Relaxed structures from a DFT study of these cases:
- a large monolayer island on the (110) surface of Ta (Im-3m); unreconstructed, the step along [1-11] and the step along [001]
- the step along [1-10] on the (110) surface of Ta (Im-3m); unreconstructed, one layer high
- the step along [1-11] on the (110) surface of Ta (Im-3m); unreconstructed, one layer high
- the step along [001] on the (110) surface of Ta (Im-3m); unreconstructed, one layer high

They can include metastable forms, forms that only their symmetry keeps from distorting, and reference structures, such as a clean host or a free molecule. Many lattices were held, and may come from another functional.

A slab (23 Ta atoms), relaxed in PBEsol:
23
Lattice="4.642 0 0 0 5.4432 0 0 0 27.4" pbc="T T F"
Ta 2.321 0.034 6.332
Ta 0 1.566 6.8
Ta 2.321 2.886 7.449
Ta 0 4.479 7.999
Ta 2.321 0.478 8.878
Ta 0 1.984 9.511
Ta 2.321 3.459 10.201
Ta 0 4.937 10.898
Ta 2.321 0.997 11.597
Ta 0 2.467 12.295
Ta 2.321 3.955 12.982
Ta 0 0 13.7
Ta 2.321 1.488 14.418
Ta 0 2.977 15.105
Ta 2.321 4.446 15.803
Ta 0 0.506 16.502
Ta 2.321 1.984 17.199
Ta 0 3.459 17.889
Ta 2.321 4.965 18.522
Ta 0 0.965 19.401
Ta 2.321 2.558 19.951
Ta 0 3.877 20.6
Ta 2.321 5.409 21.068

A slab (3 Ta atoms), relaxed in PBEsol:
3
Lattice="2.8426 0 0 -0.9475 2.6801 0 0 0 16.6" pbc="T T F"
Ta 0 0 6.056
Ta 0.948 1.34 8.3
Ta 0 0 10.544

A slab (4 Ta atoms), relaxed in PBEsol:
4
Lattice="2.8426 0 0 -0.9475 2.6801 0 0 0 19" pbc="T T F"
Ta 0 0 6.123
Ta 0.948 1.34 8.339
Ta 0 0 10.661
Ta 0.948 1.34 12.877

A slab (5 Ta atoms), relaxed in PBEsol:
5
Lattice="2.8426 0 0 -0.9475 2.6801 0 0 0 21.3" pbc="T T F"
Ta 0 0 6.111
Ta 0.948 1.34 8.333
Ta 0 0 10.65
Ta 0.948 1.34 12.967
Ta 0 0 15.189

A slab (6 Ta atoms), relaxed in PBEsol:
6
Lattice="2.8426 0 0 -0.9475 2.6801 0 0 0 23.6" pbc="T T F"
Ta 0 0 6.101
Ta 0.948 1.34 8.322
Ta 0 0 10.64
Ta 0.948 1.34 12.96
Ta 0 0 15.278
Ta 0.948 1.34 17.499

A slab (7 Ta atoms), relaxed in PBEsol:
7
Lattice="2.8426 0 0 -0.9475 2.6801 0 0 0 25.9" pbc="T T F"
Ta 0 0 6.089
Ta 0.948 1.34 8.31
Ta 0 0 10.631
Ta 0.948 1.34 12.95
Ta 0 0 15.269
Ta 0.948 1.34 17.59
Ta 0 0 19.811

A slab (8 Ta atoms), relaxed in PBEsol:
8
Lattice="2.8426 0 0 -0.9475 2.6801 0 0 0 28.2" pbc="T T F"
Ta 0 0 6.079
Ta 0.948 1.34 8.301
Ta 0 0 10.62
Ta 0.948 1.34 12.94
Ta 0 0 15.26
Ta 0.948 1.34 17.58
Ta 0 0 19.899
Ta 0.948 1.34 22.121

A slab (9 Ta atoms), relaxed in PBEsol:
9
Lattice="2.8426 0 0 -0.9475 2.6801 0 0 0 30.6" pbc="T T F"
Ta 0 0 6.117
Ta 0.948 1.34 8.339
Ta 0 0 10.659
Ta 0.948 1.34 12.978
Ta 0 0 15.3
Ta 0.948 1.34 17.622
Ta 0 0 19.941
Ta 0.948 1.34 22.261
Ta 0 0 24.483

A slab (10 Ta atoms), relaxed in PBEsol:
10
Lattice="2.8426 0 0 -0.9475 2.6801 0 0 0 32.9" pbc="T T F"
Ta 0 0 6.108
Ta 0.948 1.34 8.328
Ta 0 0 10.649
Ta 0.948 1.34 12.969
Ta 0 0 15.289
Ta 0.948 1.34 17.611
Ta 0 0 19.931
Ta 0.948 1.34 22.251
Ta 0 0 24.572
Ta 0.948 1.34 26.792

A slab (11 Ta atoms), relaxed in PBEsol:
11
Lattice="2.8426 0 0 -0.9475 2.6801 0 0 0 35.2" pbc="T T F"
Ta 0 0 6.097
Ta 0.948 1.34 8.318
Ta 0 0 10.638
Ta 0.948 1.34 12.958
Ta 0 0 15.278
Ta 0.948 1.34 17.6
Ta 0 0 19.922
Ta 0.948 1.34 22.242
Ta 0 0 24.562
Ta 0.948 1.34 26.882
Ta 0 0 29.103

A slab (17 Ta atoms), relaxed in PBEsol:
17
Lattice="4.642 0 0 0 5.4432 0 0 0 23.2" pbc="T T F"
Ta 0 4.482 6.332
Ta 2.321 0.572 6.819
Ta 0 1.893 7.453
Ta 2.321 3.482 8.005
Ta 0 4.924 8.873
Ta 2.321 0.988 9.517
Ta 0 2.472 10.216
Ta 2.321 3.947 10.901
Ta 0 0 11.6
Ta 2.321 1.496 12.299
Ta 0 2.971 12.984
Ta 2.321 4.455 13.683
Ta 0 0.519 14.327
Ta 2.321 1.961 15.195
Ta 0 3.55 15.747
Ta 2.321 4.871 16.381
Ta 0 0.962 16.868

A slab (39 Ta atoms), relaxed in PBEsol:
39
Lattice="4.642 0 0 0 8.5279 0 0 0 29" pbc="T T F"
Ta 2.321 4.204 6.335
Ta 0 5.757 6.609
Ta 2.321 7.207 6.995
Ta 0 0.309 7.457
Ta 2.321 1.816 7.813
Ta 0 3.427 8.124
Ta 2.321 5.051 8.788
Ta 0 6.623 9.189
Ta 2.321 8.208 9.592
Ta 0 1.279 10.037
Ta 2.321 2.817 10.463
Ta 0 4.381 10.907
Ta 2.321 5.99 11.385
Ta 0 7.576 11.812
Ta 2.321 0.635 12.261
Ta 0 2.207 12.733
Ta 2.321 3.779 13.147
Ta 0 5.361 13.59
Ta 2.321 6.942 14.066
Ta 0 0 14.5
Ta 2.321 1.586 14.934
Ta 0 3.166 15.41
Ta 2.321 4.749 15.853
Ta 0 6.321 16.267
Ta 2.321 7.893 16.739
Ta 0 0.952 17.188
Ta 2.321 2.538 17.615
Ta 0 4.147 18.093
Ta 2.321 5.711 18.537
Ta 0 7.249 18.963
Ta 2.321 0.32 19.408
Ta 0 1.905 19.811
Ta 2.321 3.477 20.212
Ta 0 5.101 20.876
Ta 2.321 6.712 21.187
Ta 0 8.219 21.543
Ta 2.321 1.321 22.005
Ta 0 2.771 22.391
Ta 2.321 4.323 22.665

A slab (28 Ta atoms), relaxed in PBEsol:
28
Lattice="4.642 0 0 0 8.5279 0 0 0 24.1" pbc="T T F"
Ta 1.161 4.365 6.335
Ta 3.482 5.921 6.613
Ta 1.161 7.366 7.009
Ta 3.482 0.475 7.461
Ta 1.161 1.982 7.826
Ta 3.482 3.593 8.134
Ta 1.161 5.211 8.786
Ta 3.482 6.781 9.197
Ta 1.161 8.373 9.603
Ta 3.482 1.444 10.037
Ta 1.161 2.985 10.478
Ta 3.482 4.557 10.927
Ta 1.161 6.158 11.377
Ta 3.482 7.734 11.822
Ta 1.161 0.794 12.278
Ta 3.482 2.37 12.723
Ta 1.161 3.971 13.173
Ta 3.482 5.543 13.622
Ta 1.161 7.084 14.063
Ta 3.482 0.155 14.497
Ta 1.161 1.747 14.903
Ta 3.482 3.317 15.314
Ta 1.161 4.935 15.966
Ta 3.482 6.546 16.274
Ta 1.161 8.053 16.639
Ta 3.482 1.162 17.091
Ta 1.161 2.607 17.487
Ta 3.482 4.163 17.765

A slab (54 Ta atoms), relaxed in PBEsol:
54
Lattice="4.642 0 0 0 11.7205 0 0 0 29.2" pbc="T T F"
Ta 3.482 4.374 6.272
Ta 1.161 5.952 6.455
Ta 3.482 7.437 6.751
Ta 1.161 9.1 7.109
Ta 3.482 10.669 7.385
Ta 1.161 0.546 7.659
Ta 3.482 2.126 7.949
Ta 1.161 3.757 8.14
Ta 3.482 5.405 8.659
Ta 1.161 7.007 8.955
Ta 3.482 8.627 9.256
Ta 1.161 10.252 9.585
Ta 3.482 0.123 9.889
Ta 1.161 1.734 10.192
Ta 3.482 3.32 10.506
Ta 1.161 4.901 10.852
Ta 3.482 6.542 11.198
Ta 1.161 8.162 11.506
Ta 3.482 9.769 11.849
Ta 1.161 11.389 12.16
Ta 3.482 1.274 12.473
Ta 1.161 2.866 12.822
Ta 3.482 4.471 13.125
Ta 1.161 6.083 13.459
Ta 3.482 7.691 13.796
Ta 1.161 9.304 14.114
Ta 3.482 10.918 14.438
Ta 1.161 0.802 14.762
Ta 3.482 2.417 15.086
Ta 1.161 4.029 15.404
Ta 3.482 5.637 15.741
Ta 1.161 7.249 16.075
Ta 3.482 8.854 16.378
Ta 1.161 10.446 16.727
Ta 3.482 0.332 17.04
Ta 1.161 1.951 17.351
Ta 3.482 3.559 17.694
Ta 1.161 5.179 18.002
Ta 3.482 6.82 18.348
Ta 1.161 8.401 18.694
Ta 3.482 9.987 19.008
Ta 1.161 11.597 19.311
Ta 3.482 1.468 19.615
Ta 1.161 3.093 19.944
Ta 3.482 4.713 20.245
Ta 1.161 6.315 20.541
Ta 3.482 7.963 21.06
Ta 1.161 9.594 21.251
Ta 3.482 11.174 21.541
Ta 1.161 1.051 21.815
Ta 3.482 2.621 22.091
Ta 1.161 4.284 22.449
Ta 3.482 5.768 22.745
Ta 1.161 7.347 22.928

A slab (39 Ta atoms), relaxed in PBEsol:
39
Lattice="4.642 0 0 0 11.7205 0 0 0 24.4" pbc="T T F"
Ta 2.321 4.708 6.318
Ta 0 6.295 6.497
Ta 2.321 7.78 6.791
Ta 0 9.439 7.151
Ta 2.321 11.019 7.428
Ta 0 0.893 7.697
Ta 2.321 2.466 7.994
Ta 0 4.1 8.182
Ta 2.321 5.747 8.703
Ta 0 7.348 8.996
Ta 2.321 8.969 9.294
Ta 0 10.598 9.623
Ta 2.321 0.464 9.934
Ta 0 2.075 10.236
Ta 2.321 3.665 10.545
Ta 0 5.251 10.895
Ta 2.321 6.901 11.248
Ta 0 8.517 11.535
Ta 2.321 10.106 11.895
Ta 0 0 12.2
Ta 2.321 1.615 12.505
Ta 0 3.203 12.865
Ta 2.321 4.819 13.152
Ta 0 6.469 13.505
Ta 2.321 8.056 13.855
Ta 0 9.645 14.164
Ta 2.321 11.257 14.466
Ta 0 1.123 14.777
Ta 2.321 2.751 15.106
Ta 0 4.373 15.404
Ta 2.321 5.973 15.697
Ta 0 7.621 16.218
Ta 2.321 9.255 16.406
Ta 0 10.827 16.703
Ta 2.321 0.702 16.972
Ta 0 2.281 17.249
Ta 2.321 3.94 17.609
Ta 0 5.425 17.903
Ta 2.321 7.013 18.082

A slab (70 Ta atoms), relaxed in PBEsol:
70
Lattice="4.642 0 0 0 14.952 0 0 0 29.6" pbc="T T F"
Ta 3.482 3.981 6.306
Ta 1.161 5.59 6.401
Ta 3.482 7.077 6.641
Ta 1.161 8.756 6.934
Ta 3.482 10.363 7.16
Ta 1.161 11.957 7.389
Ta 3.482 13.588 7.63
Ta 1.161 0.239 7.838
Ta 3.482 1.808 8.063
Ta 1.161 3.465 8.173
Ta 3.482 5.134 8.631
Ta 1.161 6.748 8.858
Ta 3.482 8.379 9.084
Ta 1.161 10.014 9.355
Ta 3.482 11.632 9.608
Ta 1.161 13.252 9.839
Ta 3.482 14.864 10.086
Ta 1.161 1.531 10.323
Ta 3.482 3.124 10.569
Ta 1.161 4.721 10.844
Ta 3.482 6.376 11.113
Ta 1.161 8.007 11.366
Ta 3.482 9.631 11.632
Ta 1.161 11.266 11.876
Ta 3.482 12.886 12.136
Ta 1.161 14.504 12.378
Ta 3.482 1.168 12.624
Ta 1.161 2.775 12.897
Ta 3.482 4.393 13.126
Ta 1.161 6.022 13.396
Ta 3.482 7.652 13.669
Ta 1.161 9.276 13.913
Ta 3.482 10.894 14.163
Ta 1.161 12.519 14.419
Ta 3.482 14.143 14.676
Ta 1.161 0.809 14.924
Ta 3.482 2.433 15.181
Ta 1.161 4.058 15.437
Ta 3.482 5.677 15.687
Ta 1.161 7.3 15.931
Ta 3.482 8.93 16.204
Ta 1.161 10.559 16.474
Ta 3.482 12.177 16.703
Ta 1.161 13.784 16.976
Ta 3.482 0.448 17.222
Ta 1.161 2.066 17.464
Ta 3.482 3.686 17.724
Ta 1.161 5.321 17.968
Ta 3.482 6.945 18.234
Ta 1.161 8.576 18.487
Ta 3.482 10.231 18.756
Ta 1.161 11.828 19.031
Ta 3.482 13.421 19.277
Ta 1.161 0.088 19.514
Ta 3.482 1.7 19.761
Ta 1.161 3.32 19.992
Ta 3.482 4.938 20.245
Ta 1.161 6.573 20.516
Ta 3.482 8.204 20.742
Ta 1.161 9.818 20.969
Ta 3.482 11.487 21.427
Ta 1.161 13.144 21.537
Ta 3.482 14.713 21.762
Ta 1.161 1.364 21.97
Ta 3.482 2.996 22.211
Ta 1.161 4.589 22.44
Ta 3.482 6.196 22.666
Ta 1.161 7.875 22.959
Ta 3.482 9.362 23.199
Ta 1.161 10.971 23.294

A slab (50 Ta atoms), relaxed in PBEsol:
50
Lattice="4.642 0 0 0 14.952 0 0 0 24.5" pbc="T T F"
Ta 3.482 5.239 6.3
Ta 1.161 6.853 6.409
Ta 3.482 8.34 6.639
Ta 1.161 10.014 6.931
Ta 3.482 11.622 7.166
Ta 1.161 13.219 7.392
Ta 3.482 14.854 7.627
Ta 1.161 1.505 7.839
Ta 3.482 3.075 8.067
Ta 1.161 4.732 8.179
Ta 3.482 6.397 8.631
Ta 1.161 8.012 8.862
Ta 3.482 9.638 9.085
Ta 1.161 11.27 9.354
Ta 3.482 12.895 9.602
Ta 1.161 14.512 9.837
Ta 3.482 1.168 10.086
Ta 1.161 2.792 10.321
Ta 3.482 4.391 10.569
Ta 1.161 5.992 10.831
Ta 3.482 7.652 11.127
Ta 1.161 9.29 11.38
Ta 3.482 10.913 11.619
Ta 1.161 12.531 11.886
Ta 3.482 14.14 12.131
Ta 1.161 0.812 12.369
Ta 3.482 2.421 12.614
Ta 1.161 4.039 12.881
Ta 3.482 5.662 13.12
Ta 1.161 7.3 13.373
Ta 3.482 8.96 13.669
Ta 1.161 10.561 13.931
Ta 3.482 12.16 14.179
Ta 1.161 13.785 14.414
Ta 3.482 0.44 14.663
Ta 1.161 2.057 14.898
Ta 3.482 3.682 15.146
Ta 1.161 5.314 15.415
Ta 3.482 6.94 15.638
Ta 1.161 8.555 15.869
Ta 3.482 10.22 16.321
Ta 1.161 11.877 16.433
Ta 3.482 13.447 16.661
Ta 1.161 0.098 16.873
Ta 3.482 1.733 17.108
Ta 1.161 3.33 17.334
Ta 3.482 4.938 17.569
Ta 1.161 6.612 17.861
Ta 3.482 8.099 18.091
Ta 1.161 9.713 18.2

A slab (19 Ta atoms), relaxed in PBEsol:
19
Lattice="2.8426 0 0 0.9475 7.0908 0 0 0 27.8" pbc="T T F"
Ta 0.879 5.625 6.224
Ta 0.947 0.958 6.937
Ta 1.93 3.542 7.727
Ta 2.839 6.082 8.689
Ta 2.854 1.543 9.489
Ta 0.955 4.046 10.398
Ta 1.902 6.589 11.269
Ta 1.913 2.034 12.136
Ta 2.848 4.556 13.026
Ta 0 0 13.9
Ta 0.942 2.535 14.774
Ta 1.877 5.057 15.664
Ta 1.888 0.502 16.531
Ta 2.835 3.045 17.402
Ta 0.936 5.547 18.311
Ta 0.951 1.009 19.111
Ta 1.86 3.548 20.073
Ta 2.843 6.133 20.863
Ta 2.911 1.466 21.576

A slab (14 Ta atoms), relaxed in PBEsol:
14
Lattice="2.8426 0 0 0.9475 7.0908 0 0 0 23.4" pbc="T T F"
Ta 2.295 4.869 6.219
Ta 2.358 0.199 6.94
Ta 0.507 2.78 7.722
Ta 1.409 5.318 8.685
Ta 1.428 0.777 9.489
Ta 2.365 3.286 10.39
Ta 3.305 5.82 11.271
Ta 0.485 1.271 12.129
Ta 1.425 3.805 13.01
Ta 2.362 6.313 13.911
Ta 2.381 1.773 14.715
Ta 3.283 4.311 15.678
Ta 1.432 6.892 16.46
Ta 1.495 2.222 17.181

A slab (27 Ta atoms), relaxed in PBEsol:
27
Lattice="2.8426 0 0 -0.9475 9.6631 0 0 0 28.7" pbc="T T F"
Ta 0.892 4.897 6.196
Ta 1.919 7.378 6.744
Ta 0.886 0.305 7.319
Ta 1.935 2.952 7.863
Ta -0.007 5.557 8.617
Ta 0.951 8.181 9.213
Ta -0.01 1.118 9.797
Ta 0.949 3.689 10.497
Ta 1.893 6.31 11.141
Ta -0.005 8.926 11.767
Ta 1.916 1.856 12.404
Ta 0.005 4.452 13.067
Ta 0.94 7.063 13.709
Ta 0 0 14.35
Ta 0.955 2.6 14.991
Ta 1.89 5.211 15.633
Ta -0.021 7.807 16.296
Ta 1.901 0.737 16.933
Ta 0.002 3.353 17.559
Ta 0.946 5.974 18.203
Ta 1.905 8.545 18.903
Ta 0.944 1.483 19.487
Ta 1.902 4.106 20.083
Ta -0.04 6.711 20.837
Ta 1.009 9.358 21.381
Ta -0.024 2.285 21.956
Ta 1.003 4.766 22.504

A slab (20 Ta atoms), relaxed in PBEsol:
20
Lattice="2.8426 0 0 -0.9475 9.6631 0 0 0 24.2" pbc="T T F"
Ta 2.299 4.326 6.199
Ta 0.477 6.81 6.745
Ta 1.337 9.401 7.328
Ta 0.501 2.384 7.869
Ta 1.397 4.992 8.618
Ta -0.485 7.617 9.215
Ta 1.396 0.552 9.812
Ta 2.368 3.13 10.498
Ta 0.46 5.76 11.141
Ta 1.405 8.37 11.783
Ta 0.49 1.294 12.417
Ta 1.435 3.903 13.059
Ta -0.473 6.533 13.702
Ta 0.499 9.111 14.388
Ta 2.38 2.046 14.985
Ta 0.498 4.671 15.582
Ta 1.395 7.279 16.331
Ta 0.558 0.262 16.872
Ta 1.418 2.853 17.455
Ta -0.404 5.337 18.001

A slab (35 Ta atoms), relaxed in PBEsol:
35
Lattice="2.8426 0 0 0 12.2816 0 0 0 29.2" pbc="T T F"
Ta 0.925 4.483 6.199
Ta 1.92 7.001 6.632
Ta 2.83 9.617 7.12
Ta 0.907 12.231 7.534
Ta 1.943 2.616 7.963
Ta 0.005 5.259 8.578
Ta 0.957 7.904 9.067
Ta 1.889 10.549 9.535
Ta 2.838 0.888 9.983
Ta 0.961 3.49 10.553
Ta 1.907 6.135 11.068
Ta 2.841 8.79 11.57
Ta 0.946 11.425 12.057
Ta 1.918 1.755 12.556
Ta 0.018 4.376 13.084
Ta 0.94 7.021 13.595
Ta 1.885 9.658 14.089
Ta 0 0 14.6
Ta 0.958 2.624 15.111
Ta 1.903 5.26 15.605
Ta 2.824 7.906 16.116
Ta 0.924 10.527 16.644
Ta 1.897 0.857 17.143
Ta 0.001 3.492 17.63
Ta 0.935 6.147 18.132
Ta 1.882 8.791 18.647
Ta 0.005 11.393 19.217
Ta 0.953 1.732 19.665
Ta 1.886 4.378 20.133
Ta 2.837 7.023 20.622
Ta 0.9 9.666 21.237
Ta 1.936 0.051 21.666
Ta 0.013 2.665 22.08
Ta 0.922 5.281 22.568
Ta 1.918 7.798 23.001

A slab (25 Ta atoms), relaxed in PBEsol:
25
Lattice="2.8426 0 0 0 12.2816 0 0 0 24.2" pbc="T T F"
Ta 2.809 5.36 6.229
Ta 0.969 7.875 6.666
Ta 1.87 10.492 7.165
Ta 2.801 0.818 7.575
Ta 0.987 3.493 7.996
Ta 1.889 6.134 8.611
Ta 0.003 8.776 9.106
Ta 0.94 11.417 9.583
Ta 1.887 1.757 10.018
Ta 0.008 4.362 10.573
Ta 0.94 7.02 11.104
Ta 1.879 9.666 11.625
Ta 0 0 12.1
Ta 0.964 2.615 12.575
Ta 1.903 5.262 13.096
Ta 2.835 7.92 13.627
Ta 0.956 10.525 14.182
Ta 1.903 0.865 14.617
Ta 2.839 3.505 15.094
Ta 0.954 6.147 15.589
Ta 1.855 8.789 16.204
Ta 0.042 11.464 16.625
Ta 0.973 1.79 17.035
Ta 1.874 4.406 17.534
Ta 0.034 6.922 17.971

A slab (43 Ta atoms), relaxed in PBEsol:
43
Lattice="2.8426 0 0 0.9475 14.922 0 0 0 29.5" pbc="T T F"
Ta 0.909 4.212 6.196
Ta 1.93 6.734 6.548
Ta 2.836 9.372 6.955
Ta 0.951 12.004 7.331
Ta 1.856 14.623 7.686
Ta 1.941 2.392 8.02
Ta 2.844 5.052 8.555
Ta 0.958 7.71 8.954
Ta 1.897 10.36 9.353
Ta 2.842 13.012 9.734
Ta 2.838 0.723 10.1
Ta 0.955 3.341 10.581
Ta 1.901 6.002 11.015
Ta 2.845 8.669 11.429
Ta 0.945 11.328 11.831
Ta 1.894 13.971 12.233
Ta 1.913 1.675 12.647
Ta 2.858 4.314 13.087
Ta 0.949 6.976 13.51
Ta 1.891 9.637 13.919
Ta 2.835 12.284 14.332
Ta 0 0 14.75
Ta 0.955 2.638 15.168
Ta 1.899 5.285 15.581
Ta 2.841 7.946 15.99
Ta 0.932 10.608 16.413
Ta 1.878 13.247 16.853
Ta 1.896 0.951 17.267
Ta 2.845 3.594 17.669
Ta 0.945 6.253 18.071
Ta 1.889 8.92 18.485
Ta 2.835 11.581 18.919
Ta 0.952 14.199 19.4
Ta 0.948 1.91 19.766
Ta 1.893 4.562 20.147
Ta 2.832 7.212 20.546
Ta 0.946 9.87 20.945
Ta 1.85 12.53 21.48
Ta 1.934 0.299 21.814
Ta 2.84 2.918 22.169
Ta 0.955 5.55 22.545
Ta 1.861 8.188 22.952
Ta 2.881 10.71 23.304

A slab (31 Ta atoms), relaxed in PBEsol:
31
Lattice="2.8426 0 0 0.9475 14.922 0 0 0 24.5" pbc="T T F"
Ta 2.795 5.177 6.191
Ta 0.981 7.697 6.541
Ta 1.882 10.332 6.962
Ta 2.841 12.963 7.352
Ta 2.806 0.657 7.701
Ta 0.991 3.353 8.018
Ta 1.892 6.015 8.549
Ta 2.847 8.674 8.954
Ta 0.945 11.319 9.369
Ta 1.895 13.965 9.758
Ta 1.895 1.682 10.101
Ta 2.85 4.303 10.571
Ta 0.956 6.971 11.004
Ta 1.884 9.646 11.435
Ta 2.825 12.295 11.867
Ta 0 0 12.25
Ta 0.966 2.627 12.633
Ta 1.906 5.276 13.065
Ta 2.834 7.951 13.496
Ta 0.941 10.619 13.929
Ta 1.895 13.24 14.399
Ta 1.895 0.957 14.742
Ta 2.845 3.603 15.131
Ta 0.943 6.248 15.546
Ta 1.898 8.907 15.951
Ta 2.799 11.569 16.482
Ta 0.984 14.265 16.799
Ta 0.949 1.959 17.148
Ta 1.909 4.59 17.538
Ta 2.809 7.225 17.959
Ta 0.995 9.745 18.309

A slab (16 Ta atoms), relaxed in PBEsol:
16
Lattice="3.2824 0 0 1.6412 5.1899 0 0 0 27.6" pbc="T T F"
Ta 2.462 5.12 6.241
Ta 2.462 2.017 7.033
Ta 4.103 4.16 8.096
Ta 0.821 1.055 9.087
Ta 2.462 3.125 10.188
Ta 2.462 0.015 11.219
Ta 0.821 2.078 12.238
Ta 2.462 4.145 13.273
Ta 2.462 1.045 14.327
Ta 4.103 3.112 15.362
Ta 2.462 5.175 16.381
Ta 2.462 2.065 17.412
Ta 4.103 4.135 18.513
Ta 0.821 1.03 19.504
Ta 2.462 3.173 20.567
Ta 2.462 0.07 21.359

A slab (11 Ta atoms), relaxed in PBEsol:
11
Lattice="3.2824 0 0 1.6412 5.1899 0 0 0 22.4" pbc="T T F"
Ta 3.282 5.11 6.232
Ta 3.282 2.007 7.018
Ta 1.641 4.146 8.091
Ta 1.641 1.045 9.085
Ta 3.282 3.105 10.177
Ta 0 0 11.2
Ta 1.641 2.085 12.223
Ta 3.282 4.145 13.315
Ta 3.282 1.044 14.309
Ta 1.641 3.183 15.382
Ta 1.641 0.08 16.168

A slab (23 Ta atoms), relaxed in PBEsol:
23
Lattice="3.2824 0 0 0 7.3397 0 0 0 28.1" pbc="T T F"
Ta 1.641 5.12 6.261
Ta 0 7.271 6.75
Ta 1.641 2.118 7.446
Ta 0 4.367 8.213
Ta 1.641 6.593 8.9
Ta 0 1.443 9.623
Ta 1.641 3.642 10.396
Ta 0 5.866 11.139
Ta 1.641 0.729 11.835
Ta 0 2.933 12.582
Ta 1.641 5.135 13.318
Ta 0 0 14.05
Ta 1.641 2.205 14.782
Ta 0 4.407 15.518
Ta 1.641 6.61 16.265
Ta 0 1.474 16.961
Ta 1.641 3.698 17.704
Ta 0 5.897 18.477
Ta 1.641 0.747 19.2
Ta 0 2.972 19.887
Ta 1.641 5.222 20.654
Ta 0 0.069 21.35
Ta 1.641 2.22 21.839

A slab (17 Ta atoms), relaxed in PBEsol:
17
Lattice="3.2824 0 0 0 7.3397 0 0 0 23.7" pbc="T T F"
Ta 0 4.38 6.259
Ta 1.641 6.535 6.745
Ta 0 1.381 7.442
Ta 1.641 3.629 8.21
Ta 0 5.861 8.897
Ta 1.641 0.71 9.624
Ta 0 2.91 10.391
Ta 1.641 5.138 11.136
Ta 0 0 11.85
Ta 1.641 2.201 12.564
Ta 0 4.43 13.309
Ta 1.641 6.629 14.076
Ta 0 1.479 14.803
Ta 1.641 3.711 15.49
Ta 0 5.959 16.258
Ta 1.641 0.805 16.955
Ta 0 2.96 17.441

A slab (39 Ta atoms), relaxed in PBEsol:
39
Lattice="3.2824 0 0 0 11.8349 0 0 0 29.3" pbc="T T F"
Ta 1.641 4.182 6.282
Ta 0 6.367 6.581
Ta 1.641 8.622 7.024
Ta 0 10.861 7.407
Ta 1.641 1.281 7.792
Ta 0 3.62 8.302
Ta 1.641 5.906 8.773
Ta 0 8.196 9.217
Ta 1.641 10.483 9.621
Ta 0 0.898 10.039
Ta 1.641 3.166 10.566
Ta 0 5.461 11.048
Ta 1.641 7.742 11.476
Ta 0 10.026 11.916
Ta 1.641 0.46 12.352
Ta 0 2.723 12.826
Ta 1.641 5.001 13.29
Ta 0 7.293 13.744
Ta 1.641 9.571 14.2
Ta 0 0 14.65
Ta 1.641 2.264 15.1
Ta 0 4.542 15.556
Ta 1.641 6.834 16.01
Ta 0 9.112 16.474
Ta 1.641 11.375 16.948
Ta 0 1.809 17.384
Ta 1.641 4.093 17.824
Ta 0 6.374 18.252
Ta 1.641 8.669 18.734
Ta 0 10.937 19.261
Ta 1.641 1.351 19.679
Ta 0 3.639 20.083
Ta 1.641 5.929 20.527
Ta 0 8.215 20.998
Ta 1.641 10.554 21.508
Ta 0 0.973 21.893
Ta 1.641 3.213 22.276
Ta 0 5.468 22.719
Ta 1.641 7.653 23.018

A slab (28 Ta atoms), relaxed in PBEsol:
28
Lattice="3.2824 0 0 0 11.8349 0 0 0 24.3" pbc="T T F"
Ta 2.462 4.873 6.276
Ta 0.821 7.055 6.584
Ta 2.462 9.305 7.04
Ta 0.821 11.544 7.418
Ta 2.462 1.961 7.799
Ta 0.821 4.297 8.294
Ta 2.462 6.584 8.774
Ta 0.821 8.876 9.235
Ta 2.462 11.159 9.641
Ta 0.821 1.567 10.047
Ta 2.462 3.834 10.557
Ta 0.821 6.144 11.046
Ta 2.462 8.429 11.491
Ta 0.821 10.701 11.94
Ta 2.462 1.134 12.36
Ta 0.821 3.406 12.809
Ta 2.462 5.691 13.254
Ta 0.821 8.001 13.743
Ta 2.462 10.268 14.253
Ta 0.821 0.676 14.659
Ta 2.462 2.959 15.065
Ta 0.821 5.251 15.526
Ta 2.462 7.538 16.006
Ta 0.821 9.874 16.501
Ta 2.462 0.291 16.882
Ta 0.821 2.53 17.26
Ta 2.462 4.78 17.716
Ta 0.821 6.962 18.024

A slab (47 Ta atoms), relaxed in PBEsol:
47
Lattice="3.2824 0 0 1.6412 14.1181 0 0 0 29.6" pbc="T T F"
Ta 1.641 3.946 6.303
Ta 3.282 6.142 6.541
Ta 1.641 8.415 6.923
Ta 3.282 10.661 7.279
Ta 1.641 12.932 7.587
Ta 1.641 1.077 7.907
Ta 3.282 3.439 8.336
Ta 1.641 5.736 8.74
Ta 3.282 8.034 9.125
Ta 1.641 10.325 9.484
Ta 3.282 12.624 9.813
Ta 3.282 0.768 10.163
Ta 1.641 3.051 10.616
Ta 3.282 5.356 11.031
Ta 1.641 7.649 11.392
Ta 3.282 9.948 11.761
Ta 1.641 12.24 12.121
Ta 1.641 0.395 12.486
Ta 3.282 2.665 12.891
Ta 1.641 4.952 13.285
Ta 3.282 7.254 13.667
Ta 1.641 9.554 14.04
Ta 3.282 11.842 14.42
Ta 0 0 14.8
Ta 1.641 2.276 15.18
Ta 3.282 4.564 15.56
Ta 1.641 6.864 15.933
Ta 3.282 9.166 16.315
Ta 1.641 11.453 16.709
Ta 3.282 13.723 17.114
Ta 3.282 1.879 17.479
Ta 1.641 4.17 17.839
Ta 3.282 6.469 18.208
Ta 1.641 8.762 18.569
Ta 3.282 11.067 18.984
Ta 1.641 13.35 19.437
Ta 1.641 1.494 19.787
Ta 3.282 3.793 20.116
Ta 1.641 6.084 20.475
Ta 3.282 8.383 20.86
Ta 1.641 10.679 21.264
Ta 3.282 13.041 21.693
Ta 3.282 1.186 22.013
Ta 1.641 3.457 22.321
Ta 3.282 5.703 22.677
Ta 1.641 7.976 23.059
Ta 3.282 10.172 23.297
